Relaxed structures: Aea2 Si2CN4(100) on Pm-3m Ca3BiN(100)

3 cells of Si2CN4(100) on 4 of Ca3BiN(100), with [01-3] along [001]; the film is strained by −1.0% and −4.9% in the plane and +1.6% along its normal. The learned potential PET-MAD placed the film on the substrate, for up to three pairs of terminations. DFT then relaxed up to 6 Å on each side of the interface, with the rest of the substrate held and the rest of the film rigid, and the same atoms of each slab alone.

The interface (20 Bi, 21 C, 60 Ca, 104 N and 42 Si atoms), relaxed in r2SCAN+rVV10:
247
Lattice="0 9.7538 0 -9.7538 0 0 0 0 57.6" pbc="T T F"
Ca -2.958 4.874 7.035
Ca -2.958 9.751 7.035
N -2.409 2.435 7.101
Ca -0.311 2.439 7.107
N -2.409 7.312 7.101
Ca -0.311 7.316 7.107
Bi -9.688 -0.001 9.278
Bi -9.688 4.876 9.278
Ca -2.73 2.436 9.399
Ca -2.73 7.313 9.399
Ca -7.141 2.438 9.542
Ca -7.141 7.315 9.542
Bi -4.941 4.874 9.589
Bi -4.941 9.751 9.589
Ca -2.431 0 11.844
N -7.326 2.437 11.845
Ca -0.027 2.438 11.788
Ca -2.431 4.877 11.844
N -7.326 7.314 11.845
Ca -0.027 7.315 11.788
Ca -7.326 0.001 11.883
N -2.426 2.437 11.902
Ca -7.326 4.878 11.883
N -2.426 7.314 11.902
Ca -4.856 2.437 11.954
Ca -4.856 7.314 11.954
Bi -4.877 0 14.301
Bi 0 0 14.301
Ca -7.315 2.438 14.301
Ca -2.438 2.438 14.301
Bi -4.877 4.877 14.301
Bi 0 4.877 14.301
Ca -7.315 7.315 14.301
Ca -2.438 7.315 14.301
Ca -7.315 0 16.74
Ca -2.438 0 16.74
N -7.315 2.438 16.74
Ca -4.877 2.438 16.74
N -2.438 2.438 16.74
Ca 0 2.438 16.74
Ca -7.315 4.877 16.74
Ca -2.438 4.877 16.74
N -7.315 7.315 16.74
Ca -4.877 7.315 16.74
N -2.438 7.315 16.74
Ca 0 7.315 16.74
Bi -4.877 0 19.178
Bi 0 0 19.178
Ca -7.315 2.438 19.178
Ca -2.438 2.438 19.178
Bi -4.877 4.877 19.178
Bi 0 4.877 19.178
Ca -7.315 7.315 19.178
Ca -2.438 7.315 19.178
Ca -7.315 0 21.617
Ca -2.438 0 21.617
N -7.315 2.438 21.617
Ca -4.877 2.438 21.617
N -2.438 2.438 21.617
Ca 0 2.438 21.617
Ca -7.315 4.877 21.617
Ca -2.438 4.877 21.617
N -7.315 7.315 21.617
Ca -4.877 7.315 21.617
N -2.438 7.315 21.617
Ca 0 7.315 21.617
Bi -4.877 0 24.055
Bi 0 0 24.055
Ca -7.315 2.438 24.055
Ca -2.438 2.438 24.055
Bi -4.877 4.877 24.055
Bi 0 4.877 24.055
Ca -7.315 7.315 24.055
Ca -2.438 7.315 24.055
Ca -9.706 2.454 26.389
N -7.283 2.447 26.481
Ca -4.873 2.45 26.498
N -2.438 2.454 26.478
Ca -7.312 4.912 26.536
Ca -2.456 4.907 26.508
Ca -0.01 7.301 26.48
Ca -7.305 9.734 26.504
Ca -2.48 9.72 26.453
N -7.347 7.322 26.563
Ca -4.915 7.32 26.621
N -2.455 7.302 26.577
Bi -0.107 0.031 28.602
Ca -2.195 2.412 28.702
Ca -7.273 2.44 28.807
Bi -9.749 4.808 28.919
Bi -4.933 4.969 28.992
Ca -2.374 7.33 28.986
Bi -4.907 9.719 29.019
Ca -7.577 7.378 29.059
Ca -4.535 2.58 30.998
Ca -8.324 0.354 31.151
Ca -7.683 4.558 31.422
N -6.75 2.417 31.465
N -8.273 7.814 31.714
Ca -6.212 8.038 32.7
N -1.191 7.061 32.807
N -4.674 0.939 32.859
Si -6.362 1.662 32.922
N -4.137 3.822 32.981
Si -9.401 7.684 32.966
C -4.032 9.717 33.218
N -7.275 0.304 33.261
N -9.511 2.039 33.291
C -0.572 2.921 33.408
Si -2.805 4.638 33.442
N -6.404 5.461 33.434
N -1.313 3.892 33.473
N -3.479 8.67 33.487
C -7.432 5.985 33.94
Si -5.431 4.122 34.044
Si -2.292 7.449 33.969
Si -8.648 0.696 34.11
N -8.391 6.649 34.185
N -9.67 9.115 34.163
N -6.428 2.767 34.267
N -3.19 6.019 34.31
N -1.792 7.798 35.621
N -8.286 1.272 35.686
Si -7.308 2.668 35.743
N -4.973 4.51 35.665
Si -0.78 9.147 35.66
N -1.693 0.848 35.792
Si -4.1 5.952 35.776
N -5.113 7.317 35.755
N -8.265 4.061 35.943
C -2.553 1.592 36.2
C -5.9 8.105 36.235
C -9.154 4.809 36.283
N -3.38 2.391 36.578
N -0.252 5.601 36.592
N -6.659 8.934 36.643
Si -8.049 0.126 36.926
Si -4.749 3.345 36.91
Si -1.551 6.66 36.884
N -6.199 2.473 37.045
N -9.475 8.975 37.029
N -3.007 5.801 37.073
N -7.854 0.861 38.444
N -4.603 4.112 38.444
N -1.352 7.364 38.444
Si -6.461 1.802 38.597
Si -3.209 5.053 38.597
Si -9.712 8.304 38.597
N -5.176 0.803 39.005
N -1.925 4.054 39.005
N -8.428 7.305 39.005
C -4.255 0.051 39.135
C -1.003 3.302 39.135
C -7.506 6.553 39.135
N -0.04 2.59 39.264
N -6.543 5.841 39.264
N -3.292 9.092 39.264
Si -9.024 1.146 39.659
Si -5.772 4.397 39.659
Si -2.521 7.648 39.659
N -6.706 2.994 39.805
N -3.454 6.245 39.805
N -0.203 9.496 39.805
N -8.33 1.365 41.218
N -5.078 4.616 41.218
N -1.827 7.867 41.218
Si -7.402 2.772 41.362
Si -4.151 6.023 41.362
Si -0.899 9.274 41.362
N -1.667 0.971 41.751
N -8.17 4.222 41.751
N -4.918 7.473 41.751
C -2.631 1.682 41.883
C -9.133 4.933 41.883
C -5.882 8.184 41.883
N -3.551 2.434 42.017
N -0.299 5.685 42.017
N -6.802 8.936 42.017
Si -8.09 0.175 42.427
Si -4.839 3.427 42.427
Si -1.588 6.678 42.427
N -6.234 2.487 42.577
N -2.983 5.738 42.577
N -9.486 8.989 42.577
N -7.854 0.861 43.977
N -4.603 4.112 43.977
N -1.352 7.364 43.977
Si -6.461 1.802 44.129
Si -3.209 5.053 44.129
Si -9.712 8.304 44.129
N -5.176 0.803 44.537
N -1.925 4.054 44.537
N -8.428 7.305 44.537
C -4.255 0.051 44.667
C -1.003 3.302 44.667
C -7.506 6.553 44.667
N -0.04 2.59 44.796
N -6.543 5.841 44.796
N -3.292 9.092 44.796
Si -9.024 1.146 45.191
Si -5.772 4.397 45.191
Si -2.521 7.648 45.191
N -6.706 2.994 45.337
N -3.454 6.245 45.337
N -0.203 9.496 45.337
N -8.302 1.351 46.731
N -5.051 4.602 46.731
N -1.799 7.853 46.731
Si -7.421 2.792 46.889
Si -4.17 6.043 46.889
Si -0.918 9.294 46.889
N -1.849 0.923 47.221
N -8.352 4.174 47.221
N -5.1 7.425 47.221
C -2.683 1.72 47.556
C -9.185 4.971 47.556
C -5.934 8.222 47.556
N -3.457 2.569 47.914
N -0.206 5.82 47.914
N -6.708 9.072 47.914
Si -8.115 0.242 48.03
Si -4.864 3.493 48.03
Si -1.613 6.745 48.03
N -6.273 2.558 48.142
N -3.022 5.809 48.142
N -9.525 9.061 48.142
N -8.11 1.176 49.486
N -4.859 4.428 49.486
N -1.607 7.679 49.486
Si -6.763 2.17 49.791
Si -3.512 5.422 49.791
Si -0.26 8.673 49.791
N -0.344 3.041 50.144
N -6.847 6.292 50.144
N -3.596 9.544 50.144
Si -9.6 1.464 50.228
Si -6.349 4.715 50.228
Si -3.097 7.967 50.228
C -4.598 0.468 50.299
C -1.347 3.719 50.299
C -7.849 6.971 50.299
N -5.507 1.215 50.458
N -2.255 4.466 50.458
N -8.758 7.718 50.458
N -0.687 0.205 50.756
N -7.19 3.457 50.756
N -3.938 6.708 50.756

The strained slab of Aea2 Si2CN4(100) alone (21 C, 84 N and 42 Si atoms), relaxed in r2SCAN+rVV10:
147
Lattice="0 9.7538 0 -9.7538 0 0 0 0 32" pbc="T T F"
N -7.403 0.425 7.137
N -4.152 3.677 7.137
N -0.901 6.928 7.137
N -9.63 2.094 7.418
N -6.379 5.345 7.418
N -3.127 8.597 7.418
C -0.623 3.014 7.544
C -7.126 6.265 7.543
C -3.874 9.517 7.542
N -4.564 0.763 7.647
Si -6.135 1.267 7.632
Si -2.883 4.518 7.634
Si -9.386 7.769 7.634
N -1.312 4.014 7.652
N -7.815 7.265 7.651
Si -8.685 0.846 8.11
Si -5.434 4.098 8.11
Si -2.183 7.349 8.11
N -6.413 2.736 8.419
N -3.162 5.988 8.419
N -9.665 9.239 8.419
N -8.3 1.342 9.755
N -5.049 4.593 9.755
N -1.797 7.845 9.755
Si -7.364 2.751 9.867
Si -4.113 6.003 9.867
Si -0.862 9.254 9.867
N -1.776 0.921 9.956
N -8.278 4.172 9.956
N -5.027 7.423 9.956
C -2.638 1.679 10.332
C -9.14 4.931 10.331
C -5.889 8.182 10.332
N -3.459 2.486 10.681
N -0.208 5.737 10.681
N -6.71 8.989 10.681
Si -8.071 0.2 11.013
Si -4.819 3.451 11.013
Si -1.568 6.702 11.013
N -6.26 2.567 11.171
N -3.008 5.818 11.171
N -9.511 9.069 11.171
N -7.879 0.921 12.557
N -4.628 4.172 12.557
N -1.377 7.424 12.557
Si -6.486 1.862 12.71
Si -3.234 5.113 12.71
Si -9.737 8.364 12.71
N -5.201 0.863 13.118
N -1.95 4.114 13.118
N -8.452 7.365 13.118
C -4.279 0.111 13.248
C -1.028 3.362 13.248
C -7.531 6.613 13.248
N -0.065 2.65 13.377
N -6.568 5.901 13.377
N -3.317 9.152 13.377
Si -9.048 1.206 13.772
Si -5.797 4.457 13.772
Si -2.546 7.708 13.772
N -6.731 3.054 13.917
N -3.479 6.305 13.917
N -0.228 9.556 13.917
N -8.354 1.425 15.331
N -5.103 4.676 15.331
N -1.852 7.927 15.331
Si -7.427 2.832 15.474
Si -4.175 6.083 15.474
Si -0.924 9.334 15.474
N -1.692 1.031 15.864
N -8.194 4.282 15.864
N -4.943 7.533 15.864
C -2.655 1.742 15.996
C -9.158 4.993 15.996
C -5.907 8.245 15.996
N -3.575 2.494 16.13
N -0.324 5.745 16.13
N -6.827 8.996 16.13
Si -8.115 0.235 16.54
Si -4.864 3.487 16.54
Si -1.612 6.738 16.54
N -6.259 2.547 16.69
N -3.008 5.798 16.69
N -9.511 9.049 16.69
N -7.879 0.921 18.09
N -4.628 4.172 18.09
N -1.377 7.424 18.09
Si -6.486 1.862 18.242
Si -3.234 5.113 18.242
Si -9.737 8.364 18.242
N -5.201 0.863 18.65
N -1.95 4.114 18.65
N -8.452 7.365 18.65
C -4.279 0.111 18.78
C -1.028 3.362 18.78
C -7.531 6.613 18.78
N -0.065 2.65 18.909
N -6.568 5.901 18.909
N -3.317 9.152 18.909
Si -9.048 1.206 19.304
Si -5.797 4.457 19.304
Si -2.546 7.708 19.304
N -6.731 3.054 19.45
N -3.479 6.305 19.45
N -0.228 9.556 19.45
N -8.327 1.411 20.844
N -5.075 4.662 20.844
N -1.824 7.913 20.844
Si -7.446 2.852 21.002
Si -4.194 6.103 21.002
Si -0.943 9.354 21.002
N -1.874 0.983 21.334
N -8.377 4.234 21.334
N -5.125 7.485 21.334
C -2.708 1.78 21.669
C -9.21 5.031 21.669
C -5.959 8.282 21.669
N -3.482 2.629 22.027
N -0.231 5.88 22.027
N -6.733 9.132 22.027
Si -8.14 0.302 22.142
Si -4.889 3.553 22.142
Si -1.638 6.805 22.142
N -6.298 2.618 22.255
N -3.047 5.869 22.255
N -9.55 9.121 22.255
N -8.135 1.236 23.599
N -4.884 4.488 23.599
N -1.632 7.739 23.599
Si -6.788 2.23 23.904
Si -3.536 5.482 23.904
Si -0.285 8.733 23.904
Si -9.625 1.524 24.341
N -0.369 3.101 24.257
Si -6.373 4.775 24.341
N -6.872 6.352 24.257
Si -3.122 8.027 24.341
N -3.621 9.604 24.257
C -4.623 0.528 24.412
C -1.372 3.779 24.412
C -7.874 7.03 24.412
N -5.531 1.275 24.571
N -2.28 4.526 24.571
N -8.783 7.777 24.571
N -0.712 0.265 24.869
N -7.214 3.516 24.869
N -3.963 6.768 24.869

The interface (20 Bi, 21 C, 60 Ca, 104 N and 42 Si atoms), relaxed in r2SCAN+rVV10:
247
Lattice="0 9.7538 0 -9.7538 0 0 0 0 57.6" pbc="T T F"
Ca -2.229 2.439 6.917
Bi -0.25 4.872 6.885
Ca -2.229 7.316 6.917
Bi -0.25 9.749 6.885
Ca -7.418 0 9.016
Ca -7.418 4.877 9.016
Ca -9.584 2.435 9.056
Ca -9.584 7.312 9.056
N -2.609 2.434 9.19
N -2.609 7.311 9.19
N -7.249 2.434 9.389
Ca -2.311 4.875 9.35
N -7.249 7.311 9.389
Ca -2.311 9.752 9.35
Ca -4.941 2.437 9.534
Ca -4.941 7.313 9.534
Ca -7.392 2.436 11.712
Ca -2.379 2.436 11.717
Bi -4.867 4.875 11.724
Ca -7.392 7.313 11.712
Ca -2.379 7.313 11.717
Bi -4.867 9.752 11.724
Bi -0.002 4.875 11.757
Bi -0.002 9.752 11.757
Ca -7.315 0 14.153
Ca -2.438 0 14.153
N -7.315 2.438 14.153
Ca -4.877 2.438 14.153
N -2.438 2.438 14.153
Ca 0 2.438 14.153
Ca -7.315 4.877 14.153
Ca -2.438 4.877 14.153
N -7.315 7.315 14.153
Ca -4.877 7.315 14.153
N -2.438 7.315 14.153
Ca 0 7.315 14.153
Bi -4.877 0 16.592
Bi 0 0 16.592
Ca -7.315 2.438 16.592
Ca -2.438 2.438 16.592
Bi -4.877 4.877 16.592
Bi 0 4.877 16.592
Ca -7.315 7.315 16.592
Ca -2.438 7.315 16.592
Ca -7.315 0 19.03
Ca -2.438 0 19.03
N -7.315 2.438 19.03
Ca -4.877 2.438 19.03
N -2.438 2.438 19.03
Ca 0 2.438 19.03
Ca -7.315 4.877 19.03
Ca -2.438 4.877 19.03
N -7.315 7.315 19.03
Ca -4.877 7.315 19.03
N -2.438 7.315 19.03
Ca 0 7.315 19.03
Bi -4.877 0 21.469
Bi 0 0 21.469
Ca -7.315 2.438 21.469
Ca -2.438 2.438 21.469
Bi -4.877 4.877 21.469
Bi 0 4.877 21.469
Ca -7.315 7.315 21.469
Ca -2.438 7.315 21.469
Ca -7.315 0 23.907
Ca -2.438 0 23.907
N -7.315 2.438 23.907
Ca -4.877 2.438 23.907
N -2.438 2.438 23.907
Ca 0 2.438 23.907
Ca -7.315 4.877 23.907
Ca -2.438 4.877 23.907
N -7.315 7.315 23.907
Ca -4.877 7.315 23.907
N -2.438 7.315 23.907
Ca 0 7.315 23.907
Ca -7.285 2.426 26.329
Ca -2.5 2.437 26.337
Bi -4.887 4.873 26.328
Ca -7.278 7.314 26.329
Ca -2.471 7.316 26.341
Bi -4.868 9.751 26.319
Bi -0.007 4.877 26.361
Bi -0.008 9.745 26.363
Ca -0.073 2.445 28.586
N -2.396 2.473 28.643
Ca -0.041 7.298 28.632
Ca -7.206 9.735 28.625
Ca -7.291 4.879 28.656
N -2.367 7.28 28.651
N -7.494 2.359 28.805
N -7.441 7.35 28.805
Ca -4.759 2.427 28.885
Ca -4.726 7.311 28.865
Ca -2.431 0 29.043
Ca -2.556 4.873 29.002
Bi -4.868 0.114 30.971
Bi -5.293 4.786 30.979
Ca -7.179 2.324 31.207
Ca -6.9 7.501 31.226
N -8.456 3.662 32.714
N -8.428 6.447 32.702
N -1.799 0.346 32.78
Si -7.448 4.978 32.858
N -2.258 3.216 33.039
N -5.484 7.259 33.099
C -9.295 7.131 33.257
Si -4.582 8.634 33.328
Si -1.449 1.812 33.362
C -2.952 4.145 33.45
N -7.157 1.538 33.6
N -0.363 7.861 33.727
N -3.613 5.079 33.778
C -6.276 0.809 34.025
Si -1.672 8.978 34.036
Si -8.381 2.679 34.067
Si -5.076 6.001 34.109
N -3.158 8.186 34.243
N -5.369 0.085 34.343
N -6.435 4.968 34.262
N -0.097 1.882 34.358
N -8.014 3.262 35.645
N -4.75 6.509 35.724
N -1.429 9.664 35.65
Si -0.093 0.939 35.816
Si -6.6 4.181 35.783
Si -3.357 7.463 35.81
N -8.383 0.129 35.973
N -5.241 3.217 36.083
N -1.958 6.605 36.201
C -4.354 2.427 36.255
C -1.184 5.698 36.336
C -7.689 8.945 36.284
N -3.413 1.681 36.392
N -0.357 4.835 36.46
N -6.95 8.051 36.571
Si -2.63 0.247 36.862
Si -9.173 3.503 36.89
Si -5.939 6.747 36.912
N -6.834 5.317 37.047
N -3.617 8.638 37.035
N -0.323 2.077 37.065
N -1.977 0.47 38.444
N -8.48 3.721 38.444
N -5.228 6.972 38.444
Si -1.036 1.863 38.596
Si -7.539 5.114 38.596
Si -4.288 8.366 38.596
N -2.035 3.148 39.004
N -8.538 6.399 39.004
N -5.287 9.65 39.004
C -6.039 0.818 39.134
C -2.788 4.069 39.134
C -9.29 7.321 39.134
N -6.751 1.781 39.263
N -3.5 5.032 39.263
N -0.248 8.284 39.263
Si -8.195 2.552 39.658
Si -4.944 5.803 39.658
Si -1.693 9.054 39.658
N -9.598 1.618 39.803
N -6.347 4.87 39.803
N -3.096 8.121 39.803
N -7.976 3.246 41.218
N -4.725 6.497 41.218
N -1.474 9.748 41.218
Si -0.067 0.922 41.361
Si -6.569 4.173 41.361
Si -3.318 7.425 41.361
N -8.37 0.154 41.75
N -5.119 3.406 41.75
N -1.867 6.657 41.75
C -4.408 2.442 41.882
C -1.156 5.693 41.882
C -7.659 8.945 41.882
N -3.656 1.522 42.016
N -0.405 4.773 42.016
N -6.907 8.025 42.016
Si -2.663 0.234 42.426
Si -9.165 3.485 42.426
Si -5.914 6.736 42.426
N -0.352 2.09 42.576
N -6.854 5.341 42.576
N -3.603 8.592 42.576
N -1.977 0.47 43.976
N -8.48 3.721 43.976
N -5.228 6.972 43.976
Si -1.036 1.863 44.129
Si -7.539 5.114 44.129
Si -4.288 8.366 44.129
N -2.035 3.148 44.536
N -8.538 6.399 44.536
N -5.287 9.65 44.536
C -6.039 0.818 44.666
C -2.788 4.069 44.666
C -9.29 7.321 44.666
N -6.751 1.781 44.795
N -3.5 5.032 44.795
N -0.248 8.284 44.795
Si -8.195 2.552 45.19
Si -4.944 5.803 45.19
Si -1.693 9.054 45.19
N -9.598 1.618 45.336
N -6.347 4.87 45.336
N -3.096 8.121 45.336
N -1.488 0.022 46.73
N -7.99 3.273 46.73
N -4.739 6.525 46.73
Si -0.046 0.903 46.888
Si -6.549 4.154 46.888
Si -3.298 7.405 46.888
N -5.167 3.224 47.221
N -1.916 6.475 47.221
N -8.418 9.726 47.221
C -4.37 2.39 47.556
C -1.119 5.641 47.556
C -7.621 8.892 47.556
N -3.52 1.616 47.913
N -0.269 4.867 47.913
N -6.772 8.118 47.913
Si -2.596 0.209 48.029
Si -9.099 3.46 48.029
Si -5.847 6.711 48.029
N -0.28 2.051 48.141
N -6.783 5.302 48.141
N -3.531 8.553 48.141
N -1.662 0.214 49.485
N -8.165 3.465 49.485
N -4.913 6.716 49.485
Si -0.668 1.561 49.791
Si -7.17 4.812 49.791
Si -3.919 8.064 49.791
N -6.3 1.477 50.143
N -3.049 4.728 50.143
N -9.551 7.979 50.143
Si -7.877 1.975 50.227
Si -4.625 5.227 50.227
Si -1.374 8.478 50.227
C -5.622 0.475 50.298
C -2.37 3.726 50.298
C -8.873 6.977 50.298
N -1.623 2.817 50.457
N -8.126 6.069 50.457
N -4.875 9.32 50.457
N -9.136 1.134 50.756
N -5.884 4.386 50.756
N -2.633 7.637 50.756
